Relaxed structures: C2/m Pt3Si(110) on P63/mmc Ru(10-11)

2 cells of Pt3Si(110) on 4 of Ru(10-11), with [001] along [1-210]; the film is strained by +1.4% and −0.2% in the plane and −0.4% along its normal. The learned potential PET-MAD placed the film on the substrate, for up to three pairs of terminations. DFT then relaxed up to 6 Å on each side of the interface, with the rest of the substrate held and the rest of the film rigid, and the same atoms of each slab alone.

The interface (36 Pt, 48 Ru and 12 Si atoms), relaxed in r2SCAN+rVV10:
96
Lattice="-5.3983 0 0 0 -9.7305 0 0 0 38.4" pbc="T T F"
Ru -2.7 -5.038 7.287
Ru -0.001 -5.038 7.287
Ru -4.05 -0.173 7.287
Ru -1.351 -0.173 7.287
Ru -4.049 -7.259 7.571
Ru -1.35 -7.259 7.571
Ru -2.699 -2.393 7.571
Ru 0 -2.393 7.571
Ru -2.701 -8.813 9.243
Ru -0.002 -8.813 9.243
Ru -4.051 -3.947 9.243
Ru -1.352 -3.947 9.243
Ru -2.7 -6.187 9.547
Ru 0 -6.187 9.547
Ru -4.049 -1.321 9.547
Ru -1.35 -1.321 9.547
Ru -4.049 -7.674 11.296
Ru -1.35 -7.674 11.296
Ru -2.7 -2.808 11.296
Ru -0.001 -2.808 11.296
Ru -4.049 -5.054 11.633
Ru -1.35 -5.054 11.633
Ru -2.7 -0.189 11.633
Ru 0 -0.189 11.633
Ru -2.7 -6.537 13.325
Ru -0.002 -6.545 13.33
Ru -4.046 -1.674 13.329
Ru -1.347 -1.669 13.327
Ru -4.048 -8.789 13.679
Ru -1.35 -8.778 13.668
Ru -5.395 -3.924 13.673
Ru -2.697 -3.91 13.667
Ru -4.059 -5.382 15.391
Ru -1.355 -5.397 15.381
Ru -5.386 -0.512 15.394
Ru -2.683 -0.533 15.383
Ru -2.719 -7.633 15.723
Ru -0.003 -7.639 15.743
Ru -4.042 -2.763 15.731
Ru -1.319 -2.771 15.717
Ru -4.028 -9.172 17.434
Ru -1.331 -9.137 17.41
Ru -2.708 -4.253 17.363
Ru -0.014 -4.311 17.418
Ru -4.072 -6.507 17.729
Ru -1.397 -6.524 17.72
Ru -2.648 -1.653 17.734
Ru -5.361 -1.647 17.722
Si -5.31 -8.084 19.3
Si -4.125 -3.199 19.295
Pt -2.781 -7.98 19.561
Pt -1.227 -3.133 19.568
Pt -2.874 -5.286 19.812
Pt -3.881 -0.776 19.934
Pt -1.151 -0.471 19.91
Pt -0.157 -5.658 19.957
Pt -0.653 -7.983 21.591
Pt -3.293 -3.153 21.582
Si -2.241 -1.062 22.024
Pt -3.429 -8.712 22.132
Pt -0.584 -3.887 22.118
Si -4.816 -6.017 22.223
Pt -2.481 -6.051 22.286
Pt -5.258 -1.188 22.274
Pt -1.436 -9.47 24.053
Pt -4.073 -4.593 24.102
Si -1.735 -4.603 24.141
Pt -3.284 -1.905 24.125
Si -4.506 -9.489 24.181
Pt -0.586 -6.803 24.189
Pt -3.301 -7.39 24.567
Pt -0.602 -2.525 24.567
Pt -0.633 -4.873 26.235
Pt -3.332 -0.008 26.235
Pt -3.338 -5.463 26.644
Pt -0.638 -0.597 26.644
Pt -5.297 -7.63 26.694
Si -2.23 -7.627 26.715
Si -4.93 -2.762 26.715
Pt -2.598 -2.764 26.694
Pt -1.431 -6.157 28.578
Pt -4.13 -1.291 28.578
Pt -3.369 -8.312 28.677
Pt -0.67 -3.447 28.677
Si -4.521 -6.242 28.944
Si -1.821 -1.377 28.944
Pt -0.681 -9.03 29.033
Pt -3.38 -4.165 29.033
Pt -3.124 -6.481 30.913
Pt -0.425 -1.615 30.913
Pt -0.415 -7.093 30.984
Pt -3.114 -2.228 30.984
Si -4.78 -9.228 31.128
Pt -2.484 -9.238 31.13
Pt -5.183 -4.372 31.13
Si -2.081 -4.363 31.128

The strained slab of C2/m Pt3Si(110) alone (36 Pt and 12 Si atoms), relaxed in r2SCAN+rVV10:
48
Lattice="-5.3983 0 0 0 -9.7305 0 0 0 25.6" pbc="T T F"
Si -1.869 -7.866 7.071
Pt -4.163 -7.842 7.078
Si -4.568 -3.001 7.071
Pt -1.464 -2.976 7.079
Pt -3.552 -5.141 7.225
Pt -0.853 -0.275 7.225
Pt -0.833 -5.75 7.301
Pt -3.532 -0.885 7.299
Pt -0.581 -8.058 9.16
Pt -3.28 -3.193 9.16
Si -4.844 -5.964 9.301
Si -2.144 -1.099 9.299
Pt -3.308 -8.749 9.539
Pt -0.609 -3.883 9.539
Pt -2.509 -6.036 9.627
Pt -5.208 -1.171 9.627
Si -4.45 -9.459 11.547
Pt -1.385 -9.469 11.478
Pt -4.084 -4.604 11.478
Si -1.751 -4.594 11.548
Pt -0.553 -6.732 11.557
Pt -3.252 -1.867 11.557
Pt -3.268 -7.348 11.954
Pt -0.568 -2.483 11.954
Pt -3.298 -9.696 13.622
Pt -0.599 -4.831 13.622
Pt -3.304 -5.42 14.032
Pt -0.605 -0.555 14.032
Pt -5.263 -7.587 14.082
Si -2.196 -7.585 14.102
Si -4.896 -2.72 14.102
Pt -2.564 -2.722 14.082
Pt -1.397 -6.114 15.965
Pt -4.096 -1.249 15.965
Pt -3.335 -8.27 16.064
Pt -0.636 -3.405 16.064
Si -4.487 -6.2 16.331
Si -1.787 -1.335 16.331
Pt -0.647 -8.988 16.42
Pt -3.346 -4.123 16.42
Pt -3.09 -6.439 18.3
Pt -0.391 -1.573 18.3
Pt -0.381 -7.051 18.371
Pt -3.08 -2.186 18.371
Si -4.747 -9.186 18.515
Pt -2.45 -9.195 18.517
Pt -5.149 -4.33 18.517
Si -2.047 -4.321 18.515

The interface (36 Pt, 48 Ru and 12 Si atoms), relaxed in r2SCAN+rVV10:
96
Lattice="-5.3983 0 0 0 -9.7305 0 0 0 38.4" pbc="T T F"
Ru -2.7 -5.038 7.278
Ru -0.001 -5.038 7.278
Ru -4.05 -0.173 7.278
Ru -1.351 -0.173 7.278
Ru -4.049 -7.259 7.562
Ru -1.35 -7.259 7.562
Ru -2.699 -2.393 7.562
Ru 0 -2.393 7.562
Ru -2.701 -8.813 9.234
Ru -0.002 -8.813 9.234
Ru -4.051 -3.947 9.234
Ru -1.352 -3.947 9.234
Ru -2.7 -6.187 9.538
Ru 0 -6.187 9.538
Ru -4.049 -1.321 9.538
Ru -1.35 -1.321 9.538
Ru -4.049 -7.674 11.287
Ru -1.35 -7.674 11.287
Ru -2.7 -2.808 11.287
Ru -0.001 -2.808 11.287
Ru -4.049 -5.054 11.624
Ru -1.35 -5.054 11.624
Ru -2.7 -0.189 11.624
Ru 0 -0.189 11.624
Ru -5.397 -6.538 13.311
Ru -2.709 -6.541 13.312
Ru -4.051 -1.678 13.311
Ru -1.352 -1.679 13.324
Ru -4.052 -8.796 13.651
Ru -1.352 -8.781 13.664
Ru -5.396 -3.92 13.666
Ru -2.709 -3.916 13.664
Ru -4.056 -5.374 15.408
Ru -1.36 -5.399 15.37
Ru -5.392 -0.539 15.381
Ru -2.703 -0.529 15.382
Ru -2.74 -7.628 15.702
Ru -0.014 -7.647 15.7
Ru -4.037 -2.786 15.732
Ru -1.342 -2.784 15.737
Ru -4.069 -9.153 17.384
Ru -1.343 -9.17 17.363
Ru -2.693 -4.281 17.434
Ru -0.014 -4.307 17.397
Ru -1.339 -6.546 17.646
Ru -4.062 -6.543 17.721
Ru -5.374 -1.685 17.726
Ru -2.745 -1.648 17.713
Pt -2.662 -8.018 19.466
Pt -5.358 -7.965 19.637
Pt -4.111 -3.318 19.563
Si -1.054 -0.429 19.59
Si -3.142 -5.548 19.751
Pt -1.459 -2.797 19.76
Pt -0.77 -5.375 19.905
Pt -3.983 -0.607 19.902
Si -2.831 -2.011 21.703
Pt -1.803 -9.551 21.756
Si -0.163 -6.848 21.823
Pt -2.497 -6.779 21.87
Pt -4.374 -4.738 21.867
Pt -5.176 -2.025 21.902
Pt -4.502 -8.921 22.268
Pt -1.706 -4.066 22.276
Pt -1.797 -1.69 23.902
Pt -4.487 -6.565 23.96
Pt -1.781 -5.962 24.339
Pt -4.481 -1.096 24.339
Si -3.373 -8.662 24.409
Pt -1.042 -8.66 24.389
Pt -3.741 -3.795 24.389
Si -0.674 -3.797 24.409
Pt -5.275 -5.223 26.349
Si -2.944 -5.221 26.33
Pt -2.576 -0.358 26.349
Si -0.245 -0.356 26.33
Pt -4.534 -7.922 26.399
Pt -1.835 -3.057 26.399
Pt -1.824 -7.318 26.808
Pt -4.523 -2.452 26.808
Pt -1.832 -4.992 28.446
Pt -4.532 -0.127 28.446
Pt -1.82 -9.213 28.817
Pt -4.519 -4.348 28.817
Pt -3.791 -7.138 28.907
Pt -1.092 -2.273 28.907
Si -0.722 -7.069 29.014
Si -3.421 -2.203 29.014
Pt -0.003 -8.556 30.881
Si -3.044 -8.53 30.946
Pt -2.702 -3.691 30.881
Si -0.345 -3.665 30.946
Pt -1.933 -6.419 30.96
Pt -4.633 -1.553 30.96
Pt -4.678 -5.727 31.137
Pt -1.979 -0.861 31.137

The strained slab of C2/m Pt3Si(110) alone (36 Pt and 12 Si atoms), relaxed in r2SCAN+rVV10:
48
Lattice="-5.3983 0 0 0 -9.7305 0 0 0 25.6" pbc="T T F"
Pt -1.609 -8.131 7.007
Pt -4.308 -3.265 7.007
Pt -4.365 -7.454 7.189
Si -3.271 -5.35 7.202
Pt -1.666 -2.589 7.189
Si -0.572 -0.485 7.202
Pt -0.913 -5.321 7.293
Pt -3.612 -0.455 7.293
Si -0.179 -6.809 9.135
Si -2.878 -1.943 9.135
Pt -1.77 -9.518 9.334
Pt -2.518 -6.764 9.252
Pt -4.47 -4.653 9.334
Pt -5.217 -1.899 9.252
Pt -4.47 -8.899 9.71
Pt -1.77 -4.033 9.71
Pt -4.5 -6.56 11.343
Pt -1.801 -1.695 11.343
Si -3.376 -8.659 11.836
Pt -1.045 -8.656 11.816
Pt -1.784 -5.958 11.766
Pt -3.744 -3.791 11.816
Si -0.677 -3.794 11.836
Pt -4.484 -1.093 11.766
Pt -4.537 -7.919 13.826
Pt -5.278 -5.22 13.776
Si -2.947 -5.217 13.757
Pt -1.838 -3.054 13.826
Pt -2.579 -0.355 13.776
Si -0.248 -0.352 13.757
Pt -1.827 -7.314 14.235
Pt -4.526 -2.449 14.235
Pt -1.835 -4.989 15.873
Pt -4.535 -0.123 15.873
Pt -1.823 -9.21 16.244
Pt -4.522 -4.345 16.244
Pt -3.794 -7.135 16.334
Pt -1.095 -2.269 16.334
Si -0.725 -7.065 16.442
Si -3.424 -2.2 16.442
Pt -0.006 -8.553 18.308
Pt -2.705 -3.687 18.308
Si -3.047 -8.526 18.373
Pt -1.937 -6.415 18.387
Si -0.348 -3.661 18.373
Pt -4.636 -1.55 18.387
Pt -4.681 -5.723 18.564
Pt -1.982 -0.858 18.564
